Relaxed structures from a DFT study of Ni on Co's site at the basal ⟨a⟩ edge dislocation in Co (P63/mmc)

They can include metastable forms and reference structures, such as a clean host or a free molecule. Learned potentials proposed many of the starting structures, and made any amorphous part.

The defect in the dipole's cell (Co743Ni, net moment 1234.2 μB), relaxed in RPBE with the first 498 atoms held:
744
Lattice="39.1538 0 0 0.0682 24.4975 2.1788 0 0 8.7151" pbc="T T T"
Co 9.427 5.296 0.511
Co 12.111 5.293 0.528
Co 4.012 5.225 0.642
Co 6.728 5.303 0.561
Co 14.832 5.261 0.603
Co 19.924 0.987 0.742
Co 38.115 0.956 0.746
Co 1.569 1.085 0.725
Co 17.309 1.12 0.718
Co 4.181 1.202 0.7
Co 14.694 1.227 0.691
Co 6.795 1.272 0.68
Co 9.428 1.291 0.673
Co 12.07 1.279 0.676
Co 22.678 4.904 0.705
Co 35.397 4.888 0.71
Co 20.113 5.01 0.694
Co 37.952 4.985 0.704
Co 1.378 5.101 0.686
Co 17.511 5.135 0.667
Co 27.724 0.73 0.791
Co 30.327 0.726 0.792
Co 25.126 0.775 0.777
Co 32.924 0.762 0.779
Co 35.516 0.841 0.763
Co 22.529 0.862 0.76
Co 5.88 9.446 0.857
Co 10.704 9.447 0.927
Co 8.297 9.457 0.914
Co 13.114 9.45 0.887
Co 8.098 3.301 1.234
Co 10.758 3.294 1.22
Co 2.815 3.167 1.345
Co 16.056 3.208 1.316
Co 5.452 3.277 1.287
Co 13.414 3.287 1.257
Co 29.032 2.748 1.447
Co 23.881 2.838 1.432
Co 26.457 2.773 1.443
Co 31.605 2.765 1.446
Co 34.178 2.823 1.438
Co 21.295 2.939 1.408
Co 36.756 2.914 1.421
Co 0.197 3.033 1.391
Co 18.688 3.068 1.37
Co 39.034 7.077 1.449
Co 19.091 7.109 1.463
Co 2.326 7.209 1.496
Co 16.668 7.256 1.538
Co 2.159 11.333 1.507
Co 16.831 11.371 1.524
Co 2.073 15.455 1.482
Co 4.541 15.55 1.504
Co 16.923 15.485 1.489
Co 7.018 15.61 1.521
Co 9.498 15.634 1.53
Co 11.977 15.621 1.527
Co 14.454 15.571 1.511
Co 4.726 7.351 1.606
Co 4.603 11.448 1.552
Co 7.053 11.51 1.598
Co 9.497 11.519 1.625
Co 11.937 11.513 1.614
Co 14.385 11.471 1.573
Co 7.105 7.394 1.748
Co 14.284 7.38 1.679
Co 9.499 7.357 1.81
Co 11.901 7.366 1.789
Co 8.084 5.301 2.708
Co 10.768 5.293 2.689
Co 13.466 5.29 2.739
Co 2.685 5.163 2.847
Co 16.184 5.202 2.819
Co 5.364 5.279 2.782
Co 23.828 0.813 2.948
Co 21.228 0.921 2.93
Co 36.815 0.895 2.934
Co 0.264 1.021 2.915
Co 2.875 1.147 2.892
Co 18.617 1.054 2.909
Co 5.487 1.244 2.867
Co 16.001 1.18 2.883
Co 8.109 1.286 2.854
Co 10.75 1.288 2.852
Co 13.384 1.26 2.861
Co 36.673 4.933 2.886
Co 0.084 5.042 2.875
Co 21.398 4.954 2.88
Co 18.818 5.07 2.862
Co 38.945 9.135 2.894
Co 19.189 9.169 2.905
Co 2.234 9.27 2.934
Co 2.138 13.397 2.919
Co 16.854 13.429 2.932
Co 19.474 17.422 2.902
Co 38.682 17.392 2.898
Co 2 17.507 2.923
Co 17 17.535 2.927
Co 4.494 17.596 2.936
Co 14.507 17.618 2.94
Co 6.996 17.656 2.944
Co 9.501 17.681 2.947
Co 12.005 17.668 2.946
Co 1.774 21.559 2.94
Co 17.234 21.588 2.938
Co 4.356 21.657 2.92
Co 6.929 21.723 2.91
Co 12.077 21.736 2.91
Co 14.652 21.68 2.919
Co 9.502 21.751 2.907
Co 26.424 0.747 2.964
Co 29.026 0.724 2.973
Co 31.626 0.739 2.966
Co 34.22 0.796 2.95
Co 16.754 9.315 2.956
Co 4.665 9.403 2.997
Co 14.325 9.43 3.032
Co 4.591 13.5 2.958
Co 14.402 13.522 2.971
Co 7.047 13.562 2.987
Co 9.499 13.581 2.998
Co 11.949 13.57 2.994
Co 22.46 21.324 3.022
Co 35.703 21.3 3.024
Co 38.328 21.434 2.974
Co 19.834 21.465 2.972
Co 9.501 9.449 3.107
Co 7.091 9.462 3.068
Co 11.908 9.45 3.091
Co 6.774 3.299 3.437
Co 9.428 3.297 3.399
Co 12.088 3.293 3.412
Co 1.503 3.099 3.549
Co 17.375 3.14 3.523
Co 4.133 3.23 3.496
Co 14.736 3.26 3.465
Co 25.169 2.801 3.617
Co 27.744 2.755 3.625
Co 30.319 2.752 3.626
Co 32.892 2.789 3.622
Co 22.59 2.884 3.6
Co 35.466 2.864 3.609
Co 19.995 3.001 3.57
Co 38.051 2.971 3.586
Co 20.319 7.046 3.622
Co 37.798 7.02 3.615
Co 1.109 7.141 3.646
Co 0.845 15.397 3.647
Co 3.142 19.59 3.646
Co 15.861 19.616 3.647
Co 5.689 19.667 3.643
Co 8.231 19.712 3.642
Co 10.772 19.718 3.642
Co 13.314 19.685 3.644
Co 21.213 23.411 3.63
Co 36.955 23.383 3.635
Co 0.411 23.512 3.613
Co 18.601 23.545 3.607
Co 3.012 23.633 3.595
Co 5.606 23.722 3.579
Co 13.402 23.739 3.573
Co 15.998 23.662 3.589
Co 8.2 23.768 3.565
Co 10.802 23.773 3.561
Co 17.873 7.18 3.671
Co 3.531 7.281 3.721
Co 0.939 11.266 3.665
Co 18.051 11.304 3.68
Co 3.38 11.396 3.708
Co 15.61 11.429 3.727
Co 18.152 15.428 3.654
Co 3.305 15.506 3.672
Co 15.69 15.533 3.68
Co 5.779 15.585 3.692
Co 8.258 15.627 3.706
Co 10.738 15.632 3.709
Co 13.216 15.601 3.699
Co 21.01 19.397 3.677
Co 37.147 19.369 3.677
Co 0.583 19.487 3.654
Co 18.421 19.517 3.656
Co 26.449 23.228 3.676
Co 29.087 23.209 3.681
Co 31.726 23.219 3.678
Co 23.829 23.294 3.657
Co 34.343 23.275 3.661
Co 15.473 7.331 3.782
Co 5.828 11.487 3.755
Co 8.277 11.519 3.794
Co 10.717 11.517 3.803
Co 13.16 11.499 3.775
Co 5.916 7.396 3.861
Co 13.095 7.382 3.925
Co 8.299 7.373 3.97
Co 10.701 7.354 3.988
Co 6.728 5.302 4.919
Co 9.427 5.296 4.868
Co 12.111 5.294 4.886
Co 14.694 1.227 5.049
Co 6.795 1.272 5.037
Co 9.428 1.291 5.031
Co 12.07 1.279 5.034
Co 1.378 5.101 5.043
Co 17.511 5.135 5.024
Co 4.011 5.226 4.999
Co 14.831 5.261 4.96
Co 27.724 0.73 5.149
Co 25.126 0.775 5.135
Co 32.924 0.762 5.137
Co 35.516 0.841 5.121
Co 22.529 0.862 5.118
Co 19.924 0.987 5.099
Co 38.115 0.956 5.104
Co 1.569 1.085 5.083
Co 17.309 1.12 5.075
Co 4.181 1.202 5.058
Co 22.678 4.904 5.063
Co 35.397 4.888 5.068
Co 20.113 5.01 5.052
Co 37.952 4.985 5.061
Co 1.014 9.201 5.09
Co 17.97 9.241 5.106
Co 3.45 9.34 5.14
Co 0.915 13.334 5.078
Co 18.077 13.368 5.088
Co 3.363 13.453 5.117
Co 15.628 13.481 5.131
Co 0.76 17.452 5.092
Co 18.241 17.482 5.096
Co 3.245 17.555 5.109
Co 5.744 17.63 5.119
Co 13.257 17.647 5.123
Co 15.755 17.58 5.113
Co 8.248 17.673 5.125
Co 10.753 17.679 5.126
Co 0.477 21.499 5.134
Co 18.531 21.53 5.132
Co 3.067 21.612 5.108
Co 15.941 21.639 5.106
Co 5.642 21.695 5.093
Co 8.215 21.742 5.087
Co 10.789 21.749 5.087
Co 13.364 21.713 5.092
Co 30.327 0.726 5.15
Co 5.88 9.446 5.214
Co 15.539 9.382 5.171
Co 13.114 9.45 5.245
Co 5.819 13.536 5.153
Co 8.274 13.576 5.174
Co 10.724 13.579 5.176
Co 13.175 13.552 5.164
Co 21.144 21.395 5.174
Co 37.018 21.367 5.176
Co 10.704 9.447 5.285
Co 8.297 9.457 5.272
Co 5.452 3.278 5.645
Co 8.099 3.301 5.591
Co 10.759 3.294 5.577
Co 13.414 3.287 5.615
Co 0.197 3.033 5.748
Co 18.688 3.068 5.727
Co 2.815 3.167 5.703
Co 16.056 3.208 5.674
Co 6.902 23.75 5.75
Co 9.5 23.775 5.739
Co 12.103 23.761 5.744
Co 29.031 2.748 5.805
Co 23.881 2.838 5.789
Co 26.457 2.773 5.801
Co 31.605 2.765 5.803
Co 34.178 2.823 5.795
Co 21.295 2.939 5.766
Co 36.756 2.914 5.778
Co 19.091 7.109 5.82
Co 39.034 7.077 5.806
Co 2.073 15.455 5.839
Co 16.923 15.485 5.847
Co 38.447 19.429 5.842
Co 1.865 19.542 5.828
Co 19.71 19.459 5.843
Co 4.416 19.633 5.823
Co 17.138 19.57 5.829
Co 6.96 19.694 5.821
Co 9.501 19.72 5.82
Co 12.043 19.706 5.822
Co 14.587 19.655 5.824
Co 33.036 23.24 5.85
Co 22.522 23.348 5.822
Co 25.137 23.254 5.847
Co 35.649 23.324 5.827
Co 38.261 23.447 5.803
Co 19.906 23.478 5.797
Co 1.712 23.575 5.783
Co 17.298 23.608 5.777
Co 4.309 23.683 5.766
Co 14.7 23.706 5.76
Co 2.326 7.209 5.854
Co 16.668 7.256 5.895
Co 2.159 11.333 5.865
Co 4.603 11.448 5.91
Co 16.831 11.371 5.882
Co 14.385 11.471 5.93
Co 4.541 15.55 5.861
Co 7.018 15.61 5.879
Co 9.498 15.634 5.888
Co 11.977 15.621 5.884
Co 14.454 15.571 5.869
Co 27.766 23.214 5.859
Co 30.409 23.21 5.859
Co 4.726 7.352 5.964
Co 14.284 7.38 6.036
Co 7.053 11.51 5.956
Co 9.497 11.519 5.982
Co 11.937 11.513 5.972
Co 7.105 7.393 6.106
Co 11.901 7.366 6.147
Co 9.498 7.357 6.167
Co 10.768 5.293 7.047
Co 5.364 5.28 7.14
Co 8.084 5.301 7.065
Co 13.467 5.29 7.097
Co 2.875 1.147 7.249
Co 5.487 1.244 7.225
Co 16.001 1.18 7.24
Co 8.109 1.286 7.211
Co 10.75 1.288 7.21
Co 13.385 1.26 7.218
Co 36.673 4.933 7.244
Co 0.084 5.042 7.233
Co 21.398 4.954 7.237
Co 18.818 5.07 7.22
Co 2.685 5.163 7.205
Co 16.184 5.202 7.176
Co 26.424 0.747 7.322
Co 29.026 0.724 7.33
Co 31.626 0.739 7.323
Co 23.828 0.813 7.305
Co 34.22 0.796 7.308
Co 21.228 0.921 7.288
Co 36.815 0.895 7.292
Co 0.264 1.021 7.273
Co 18.617 1.054 7.266
Co 38.945 9.135 7.252
Co 19.189 9.169 7.262
Co 2.234 9.27 7.291
Co 16.754 9.314 7.314
Co 2.138 13.397 7.276
Co 16.854 13.429 7.289
Co 4.591 13.5 7.315
Co 14.402 13.522 7.328
Co 7.047 13.562 7.345
Co 19.474 17.422 7.259
Co 38.682 17.392 7.256
Co 2 17.507 7.28
Co 17.001 17.535 7.285
Co 4.494 17.596 7.293
Co 14.507 17.618 7.297
Co 6.996 17.656 7.302
Co 9.501 17.681 7.305
Co 12.005 17.668 7.304
Co 38.328 21.434 7.332
Co 19.834 21.465 7.33
Co 1.774 21.558 7.298
Co 17.234 21.588 7.296
Co 4.356 21.658 7.278
Co 6.929 21.723 7.268
Co 12.077 21.736 7.267
Co 14.652 21.68 7.276
Co 9.502 21.751 7.265
Co 4.665 9.403 7.354
Co 14.325 9.43 7.389
Co 7.091 9.461 7.426
Co 11.908 9.45 7.449
Co 9.499 13.581 7.356
Co 11.949 13.57 7.351
Co 22.461 21.324 7.38
Co 35.703 21.3 7.382
Co 9.501 9.449 7.464
Co 6.773 3.299 7.794
Co 9.428 3.296 7.756
Co 12.088 3.293 7.769
Co 14.736 3.26 7.823
Co 19.995 3.001 7.927
Co 38.051 2.971 7.944
Co 1.503 3.099 7.906
Co 17.375 3.14 7.881
Co 4.133 3.23 7.853
Co 5.605 23.722 7.937
Co 13.402 23.739 7.93
Co 15.998 23.662 7.947
Co 8.2 23.768 7.922
Co 10.802 23.773 7.919
Co 25.169 2.801 7.975
Co 27.744 2.755 7.982
Co 30.319 2.752 7.983
Co 32.892 2.789 7.979
Co 22.59 2.884 7.958
Co 35.466 2.864 7.967
Co 20.319 7.046 7.98
Co 37.798 7.02 7.973
Co 1.109 7.141 8.003
Co 17.873 7.18 8.028
Co 0.939 11.266 8.022
Co 18.051 11.304 8.037
Co 0.845 15.397 8.005
Co 18.152 15.428 8.011
Co 3.305 15.506 8.03
Co 15.69 15.532 8.037
Co 5.779 15.585 8.049
Co 21.01 19.397 8.035
Co 37.147 19.368 8.035
Co 0.583 19.487 8.012
Co 18.421 19.517 8.013
Co 3.142 19.59 8.003
Co 15.861 19.616 8.005
Co 5.689 19.667 8
Co 8.231 19.712 7.999
Co 10.772 19.718 8
Co 13.314 19.685 8.001
Co 26.449 23.228 8.033
Co 29.087 23.209 8.039
Co 31.726 23.219 8.035
Co 23.829 23.294 8.014
Co 34.343 23.275 8.018
Co 21.214 23.411 7.987
Co 36.955 23.383 7.993
Co 0.411 23.512 7.971
Co 18.601 23.545 7.965
Co 3.012 23.633 7.953
Co 3.531 7.281 8.078
Co 15.473 7.33 8.139
Co 3.38 11.396 8.066
Co 15.61 11.429 8.085
Co 5.828 11.487 8.112
Co 13.16 11.5 8.132
Co 8.258 15.627 8.063
Co 10.738 15.632 8.067
Co 13.216 15.601 8.056
Co 5.916 7.397 8.218
Co 8.276 11.519 8.152
Co 10.717 11.517 8.16
Co 8.298 7.372 8.327
Co 10.701 7.354 8.346
Co 13.095 7.382 8.282
Co 1.014 9.201 9.448
Co 0.915 13.334 9.435
Co 18.077 13.368 9.446
Co 0.76 17.452 9.449
Co 5.642 21.695 9.45
Co 8.215 21.742 9.444
Co 10.789 21.749 9.444
Co 13.364 21.713 9.449
Co 17.97 9.241 9.464
Co 3.45 9.34 9.498
Co 15.539 9.382 9.529
Co 3.363 13.453 9.475
Co 5.819 13.536 9.511
Co 15.628 13.481 9.489
Co 8.274 13.576 9.531
Co 10.724 13.579 9.534
Co 13.175 13.551 9.521
Co 18.241 17.482 9.453
Co 3.245 17.555 9.466
Co 5.744 17.63 9.477
Co 13.257 17.647 9.48
Co 15.755 17.58 9.471
Co 8.248 17.673 9.482
Co 10.753 17.679 9.484
Co 21.144 21.395 9.532
Co 37.018 21.367 9.533
Co 0.477 21.499 9.492
Co 18.531 21.53 9.49
Co 3.066 21.612 9.465
Co 15.941 21.639 9.463
Co 1.712 23.575 10.14
Co 17.298 23.608 10.134
Co 4.309 23.683 10.124
Co 6.902 23.75 10.108
Co 14.7 23.706 10.117
Co 9.5 23.776 10.097
Co 12.103 23.761 10.102
Co 38.447 19.429 10.2
Co 1.865 19.542 10.185
Co 19.71 19.459 10.2
Co 4.416 19.632 10.18
Co 17.138 19.57 10.187
Co 6.96 19.694 10.178
Co 9.501 19.72 10.178
Co 12.043 19.706 10.179
Co 14.587 19.655 10.181
Co 27.766 23.214 10.216
Co 30.409 23.21 10.217
Co 33.036 23.24 10.207
Co 22.522 23.348 10.18
Co 25.137 23.254 10.204
Co 35.649 23.324 10.184
Co 38.261 23.447 10.16
Co 19.906 23.478 10.154
Co 25.227 4.828 0.71
Co 27.769 4.785 0.712
Co 30.312 4.782 0.713
Co 32.853 4.818 0.712
Co 24.245 15.089 1.342
Co 26.546 6.84 1.409
Co 29.05 6.817 1.406
Co 31.555 6.833 1.41
Co 24.046 6.898 1.417
Co 34.058 6.885 1.416
Co 21.556 6.989 1.431
Co 36.555 6.968 1.428
Co 26.612 10.935 1.363
Co 29.065 10.918 1.354
Co 31.519 10.928 1.362
Co 24.161 10.996 1.392
Co 33.972 10.98 1.388
Co 21.711 11.099 1.433
Co 36.426 11.074 1.426
Co 21.815 15.221 1.413
Co 36.335 15.194 1.408
Co 19.27 11.233 1.478
Co 38.872 11.199 1.466
Co 38.774 15.332 1.452
Co 19.377 15.364 1.458
Co 29.078 17.159 2.54
Co 26.681 17.116 2.585
Co 31.476 17.11 2.583
Ni 29.07 12.979 2.732
Co 24.3 17.138 2.715
Co 33.857 17.12 2.71
Co 24.104 8.946 2.848
Co 26.581 8.891 2.831
Co 29.059 8.853 2.824
Co 31.537 8.884 2.831
Co 34.017 8.931 2.846
Co 24.178 13.046 2.793
Co 26.625 12.991 2.752
Co 31.515 12.983 2.75
Co 33.963 13.03 2.79
Co 36.409 13.134 2.836
Co 21.735 13.16 2.841
Co 21.909 17.281 2.841
Co 36.248 17.255 2.838
Co 26.498 4.802 2.889
Co 29.04 4.779 2.891
Co 31.582 4.795 2.891
Co 34.124 4.849 2.89
Co 23.953 4.862 2.887
Co 21.639 9.041 2.872
Co 36.488 9.018 2.867
Co 19.298 13.3 2.887
Co 38.848 13.267 2.879
Co 25.101 21.222 3.082
Co 27.753 21.204 3.129
Co 30.414 21.2 3.129
Co 33.064 21.208 3.083
Co 27.87 15.049 3.432
Co 30.279 15.045 3.431
Co 27.841 10.926 3.536
Co 30.289 10.923 3.535
Co 32.692 15.043 3.48
Co 25.457 15.054 3.483
Co 27.797 6.823 3.587
Co 30.303 6.82 3.587
Co 22.799 6.94 3.602
Co 25.295 6.866 3.591
Co 32.807 6.856 3.591
Co 35.308 6.923 3.6
Co 32.744 10.949 3.552
Co 22.935 11.042 3.59
Co 25.388 10.96 3.555
Co 35.2 11.022 3.585
Co 37.65 11.134 3.625
Co 20.49 11.164 3.634
Co 23.03 15.149 3.559
Co 35.12 15.126 3.555
Co 20.598 15.294 3.617
Co 37.553 15.264 3.611
Co 34.492 19.244 3.732
Co 23.664 19.265 3.73
Co 26.388 19.203 3.81
Co 29.079 19.205 3.848
Co 31.768 19.194 3.811
Co 27.877 17.135 4.731
Co 30.278 17.13 4.73
Co 25.489 17.112 4.82
Co 32.667 17.1 4.816
Co 25.403 13.011 4.949
Co 27.848 12.983 4.911
Co 30.292 12.979 4.91
Co 32.738 12.999 4.947
Co 25.341 8.911 5.018
Co 27.819 8.876 5.003
Co 30.299 8.871 5.003
Co 32.779 8.9 5.017
Co 22.87 8.989 5.038
Co 35.254 8.971 5.035
Co 22.956 13.097 4.996
Co 35.186 13.075 4.992
Co 20.517 13.23 5.043
Co 37.628 13.2 5.037
Co 23.108 17.205 4.965
Co 35.048 17.182 4.961
Co 25.227 4.828 5.067
Co 27.77 4.785 5.07
Co 30.311 4.782 5.071
Co 32.852 4.818 5.07
Co 20.412 9.101 5.065
Co 37.719 9.073 5.058
Co 37.459 17.325 5.053
Co 20.697 17.354 5.057
Co 34.384 21.243 5.232
Co 23.78 21.262 5.23
Co 26.425 21.206 5.288
Co 29.083 21.204 5.315
Co 31.741 21.197 5.289
Co 26.667 15.045 5.632
Co 31.483 15.038 5.63
Co 29.074 15.055 5.606
Co 26.615 10.937 5.722
Co 29.065 10.915 5.717
Co 31.516 10.93 5.72
Co 24.161 10.996 5.749
Co 33.972 10.98 5.746
Co 24.245 15.089 5.699
Co 33.905 15.072 5.695
Co 26.547 6.841 5.767
Co 29.05 6.818 5.764
Co 31.554 6.835 5.767
Co 24.046 6.899 5.774
Co 34.058 6.885 5.774
Co 21.556 6.989 5.789
Co 36.555 6.968 5.786
Co 21.711 11.099 5.791
Co 36.426 11.074 5.784
Co 19.27 11.233 5.836
Co 38.872 11.199 5.823
Co 21.815 15.221 5.77
Co 36.335 15.194 5.765
Co 38.774 15.332 5.81
Co 19.377 15.364 5.816
Co 22.325 19.33 5.877
Co 35.831 19.305 5.878
Co 25.026 19.218 5.951
Co 27.737 19.205 6.015
Co 30.421 19.2 6.016
Co 33.13 19.204 5.952
Co 26.679 17.122 6.941
Co 29.078 17.146 6.901
Co 31.476 17.115 6.939
Co 26.628 12.99 7.107
Co 29.07 12.98 7.084
Co 31.512 12.982 7.105
Co 33.962 13.03 7.148
Co 24.3 17.137 7.072
Co 33.856 17.119 7.068
Co 26.499 4.802 7.247
Co 29.04 4.779 7.249
Co 31.582 4.795 7.249
Co 34.124 4.849 7.248
Co 23.953 4.862 7.244
Co 24.104 8.946 7.205
Co 26.58 8.887 7.188
Co 29.059 8.864 7.181
Co 31.538 8.881 7.188
Co 34.017 8.931 7.204
Co 21.639 9.041 7.229
Co 36.488 9.018 7.225
Co 24.179 13.046 7.151
Co 36.408 13.134 7.194
Co 21.736 13.16 7.199
Co 19.298 13.3 7.245
Co 38.848 13.267 7.237
Co 21.909 17.281 7.199
Co 36.248 17.255 7.195
Co 25.102 21.222 7.439
Co 33.064 21.207 7.44
Co 27.753 21.204 7.486
Co 30.413 21.2 7.487
Co 27.871 15.05 7.79
Co 30.278 15.046 7.789
Co 32.691 15.042 7.838
Co 25.458 15.054 7.841
Co 27.798 6.825 7.944
Co 30.303 6.821 7.944
Co 25.295 6.865 7.948
Co 32.807 6.855 7.948
Co 27.84 10.924 7.894
Co 30.29 10.92 7.893
Co 32.744 10.949 7.909
Co 22.935 11.042 7.948
Co 25.388 10.961 7.912
Co 35.2 11.022 7.943
Co 23.03 15.149 7.917
Co 35.12 15.126 7.912
Co 22.799 6.94 7.959
Co 35.308 6.923 7.958
Co 37.65 11.134 7.982
Co 20.49 11.164 7.992
Co 20.598 15.294 7.974
Co 37.553 15.264 7.969
Co 34.491 19.244 8.089
Co 23.664 19.264 8.088
Co 26.39 19.205 8.168
Co 29.079 19.204 8.204
Co 31.768 19.196 8.169
Co 27.875 17.136 9.09
Co 30.28 17.132 9.09
Co 25.488 17.114 9.176
Co 32.668 17.102 9.173
Co 25.405 13.011 9.306
Co 27.854 12.982 9.269
Co 30.287 12.978 9.268
Co 32.736 12.999 9.303
Co 23.108 17.204 9.323
Co 35.048 17.181 9.319
Co 25.342 8.909 9.374
Co 27.821 8.875 9.362
Co 30.298 8.871 9.362
Co 32.778 8.899 9.374
Co 22.87 8.989 9.395
Co 35.254 8.971 9.393
Co 20.412 9.102 9.423
Co 37.718 9.074 9.416
Co 22.957 13.097 9.354
Co 35.186 13.075 9.35
Co 20.517 13.23 9.401
Co 37.628 13.2 9.394
Co 37.459 17.325 9.411
Co 20.697 17.354 9.414
Co 26.425 21.207 9.646
Co 31.741 21.198 9.646
Co 34.384 21.242 9.589
Co 23.78 21.262 9.588
Co 29.083 21.203 9.672
Co 26.665 15.048 9.987
Co 31.485 15.04 9.985
Co 29.074 15.051 9.961
Co 33.905 15.071 10.053
Co 22.325 19.33 10.234
Co 35.831 19.305 10.235
Co 25.026 19.219 10.309
Co 33.13 19.204 10.31
Co 27.737 19.204 10.373
Co 30.421 19.199 10.374
